Relaxed crystal structures

ZrPtSn (P-62m), relaxed in r2SCAN:
{"group": "P-62m", "cell": {"a": 7.143, "c": 4.062}, "sites": [["Zr", "3f", 0.4004, 0, 0], ["Pt", "1a", 0, 0, 0], ["Pt", "2d", "1/3", "2/3", 0.5], ["Sn", "3g", 0.7332, 0, 0.5]]}
